Relaxed surfaces of GdRu2B2 (Fddd)

Miller indices refer to the conventional cell with roughly a = 6.6 Å, b = 9.0 Å, c = 9.8 Å. A slab's termination, or an adsorbate's site, needn't be the most stable one. Unless it was free, the lattice is the bulk crystal's, which may come from another functional.

A (111) slab (8 B, 4 Gd and 8 Ru atoms, net moment 29.1 μB), relaxed in r2SCAN:
20
Lattice="5.5554 0 0 -1.9484 5.5646 0 0 0 23.5379" pbc="T T F"
Gd 4.28 1.022 7.898
B 2.836 3.342 8.18
Ru 1.469 1.867 8.266
B 2.082 0.239 9.274
Ru -1.23 4.159 9.265
Ru 1.536 4.304 9.467
B 0.1 2.685 9.689
Ru 0.59 0.934 10.669
B 2.97 4.8 10.856
Gd 3.349 1.988 11.233
Gd 0.548 4.089 12.305
B 0.926 1.277 12.682
Ru 3.307 5.143 12.869
B 3.797 3.393 13.849
Ru 2.361 1.774 14.071
B 3.764 0.274 14.264
Ru -0.429 1.918 14.273
Ru 2.428 4.211 15.272
B 1.061 2.735 15.358
Gd -0.383 5.056 15.639

A (111) slab with H added as an adsorbate (16 B, 8 Gd, 1 H and 16 Ru atoms, net moment 57.9 μB), relaxed in r2SCAN with the first 20 atoms held:
41
Lattice="3.6071 5.5646 0 -7.5038 5.5646 0 0 0 23.5379" pbc="T T F"
Gd -1.276 1.022 6.648
Gd -3.224 6.586 6.648
B -2.72 3.342 6.93
B -4.668 8.907 6.93
Ru -6.035 7.431 7.016
Ru -0.48 7.431 7.016
Ru -1.23 4.159 8.015
B -5.422 5.803 8.024
B 0.133 5.803 8.024
Ru -3.178 9.724 8.015
Ru -4.02 4.304 8.217
Ru 1.536 4.304 8.217
B 0.1 2.685 8.439
B -1.849 8.249 8.439
Ru 0.59 0.934 9.419
Ru -1.358 6.499 9.419
B -2.585 4.8 9.606
B 2.97 4.8 9.606
Gd -2.207 1.988 9.983
Gd -4.155 7.553 9.983
Gd 0.541 4.096 11.031
Gd -5.003 4.094 11.068
B -6.57 6.843 11.422
B -1.01 6.83 11.433
Ru -2.251 5.144 11.621
Ru 3.315 5.125 11.624
B -1.738 3.405 12.595
B -3.694 8.931 12.581
Ru -5.127 7.306 12.813
Ru 0.44 7.335 12.81
Ru -0.402 1.937 12.994
Ru -2.357 7.474 13.026
B -3.725 5.822 13.057
B 1.874 5.849 13.051
Ru -3.091 4.198 14.038
Ru 2.441 4.174 14.046
B 1.096 2.705 14.12
B -0.859 8.298 14.096
Gd -5.955 5.013 14.436
Gd -0.289 5.063 14.412
H 2.871 4.668 15.603

A (111) slab with H added as an adsorbate (16 B, 8 Gd, 1 H and 16 Ru atoms, net moment 57.7 μB), relaxed in r2SCAN with the first 20 atoms held:
41
Lattice="3.6071 5.5646 0 -7.5038 5.5646 0 0 0 23.5379" pbc="T T F"
Gd -1.276 1.022 6.648
Gd -3.224 6.586 6.648
B -2.72 3.342 6.93
B -4.668 8.907 6.93
Ru -6.035 7.431 7.016
Ru -0.48 7.431 7.016
Ru -1.23 4.159 8.015
B -5.422 5.803 8.024
B 0.133 5.803 8.024
Ru -3.178 9.724 8.015
Ru -4.02 4.304 8.217
Ru 1.536 4.304 8.217
B 0.1 2.685 8.439
B -1.849 8.249 8.439
Ru 0.59 0.934 9.419
Ru -1.358 6.499 9.419
B -2.585 4.8 9.606
B 2.97 4.8 9.606
Gd -2.207 1.988 9.983
Gd -4.155 7.553 9.983
Gd -5.002 4.098 11.061
Gd 0.546 4.102 11.06
B -6.569 6.839 11.423
B -1.015 6.834 11.434
Ru -2.252 5.146 11.623
Ru 3.315 5.12 11.625
B -1.736 3.422 12.618
B -3.684 8.937 12.591
Ru -5.122 7.328 12.806
Ru 0.436 7.359 12.803
Ru -0.408 1.935 12.984
B -3.739 5.83 13.046
B 1.849 5.858 13.03
Ru -2.358 7.473 13.03
Ru -3.109 4.217 14.037
B 1.07 2.726 14.077
Ru 2.394 4.209 14.055
B -0.872 8.316 14.095
Gd -5.984 5.029 14.392
Gd -0.286 5.127 14.449
H 2.036 4.824 15.594

A (111) slab with CO added as an adsorbate (16 B, 1 C, 8 Gd, 1 O and 16 Ru atoms, net moment 57.9 μB), relaxed in r2SCAN with the first 20 atoms held:
42
Lattice="3.6071 5.5646 0 -7.5038 5.5646 0 0 0 23.5379" pbc="T T F"
Gd -1.276 1.022 6.648
Gd -3.224 6.586 6.648
B -2.72 3.342 6.93
B -4.668 8.907 6.93
Ru -6.035 7.431 7.016
Ru -0.48 7.431 7.016
Ru -1.23 4.159 8.015
B -5.422 5.803 8.024
B 0.133 5.803 8.024
Ru -3.178 9.724 8.015
Ru -4.02 4.304 8.217
Ru 1.536 4.304 8.217
B 0.1 2.685 8.439
B -1.849 8.249 8.439
Ru 0.59 0.934 9.419
Ru -1.358 6.499 9.419
B -2.585 4.8 9.606
B 2.97 4.8 9.606
Gd -2.207 1.988 9.983
Gd -4.155 7.553 9.983
Gd 0.527 4.106 11.009
Gd -4.986 4.1 11.077
B -6.541 6.823 11.413
B -1.008 6.837 11.442
Ru 3.312 5.108 11.646
Ru -2.253 5.156 11.622
B -1.729 3.419 12.574
B -3.652 8.943 12.606
Ru -5.096 7.317 12.799
Ru 0.46 7.344 12.812
Ru -0.376 1.956 12.949
B -3.7 5.831 13.081
B 1.897 5.874 13.06
Ru -2.334 7.477 13.055
Ru -3.059 4.196 14.04
B 1.088 2.625 14.112
Ru 2.419 4.155 14.097
B -0.83 8.298 14.118
Gd -0.317 5.1 14.411
Gd -5.873 5.039 14.508
C 2.905 4.831 15.733
O -3.831 10.808 16.558

A (111) slab with CO added as an adsorbate (16 B, 1 C, 8 Gd, 1 O and 16 Ru atoms, net moment 57.8 μB), relaxed in r2SCAN with the first 20 atoms held:
42
Lattice="3.6071 5.5646 0 -7.5038 5.5646 0 0 0 23.5379" pbc="T T F"
Gd -1.276 1.022 6.648
Gd -3.224 6.586 6.648
B -2.72 3.342 6.93
B -4.668 8.907 6.93
Ru -6.035 7.431 7.016
Ru -0.48 7.431 7.016
Ru -1.23 4.159 8.015
B -5.422 5.803 8.024
B 0.133 5.803 8.024
Ru -3.178 9.724 8.015
Ru -4.02 4.304 8.217
Ru 1.536 4.304 8.217
B 0.1 2.685 8.439
B -1.849 8.249 8.439
Ru 0.59 0.934 9.419
Ru -1.358 6.499 9.419
B -2.585 4.8 9.606
B 2.97 4.8 9.606
Gd -2.207 1.988 9.983
Gd -4.155 7.553 9.983
Gd -5.025 4.108 11.05
Gd 0.58 4.103 11.046
B -6.558 6.837 11.436
B -1.012 6.841 11.423
Ru -2.257 5.119 11.648
Ru 3.304 5.159 11.619
B -1.674 3.391 12.545
B -3.685 8.992 12.602
Ru -5.103 7.347 12.816
Ru 0.457 7.368 12.782
Ru -0.398 1.923 13.034
B 1.833 5.851 13.043
Ru -2.338 7.524 12.988
B -3.674 5.871 13.079
Ru 2.45 4.218 14.024
B 1.092 2.745 14.107
Ru -3.103 4.202 14.143
B -0.847 8.271 14.073
Gd -0.357 5.073 14.401
Gd -5.932 5.185 14.463
C -3.673 4.843 15.774
O -4.365 5.301 16.627
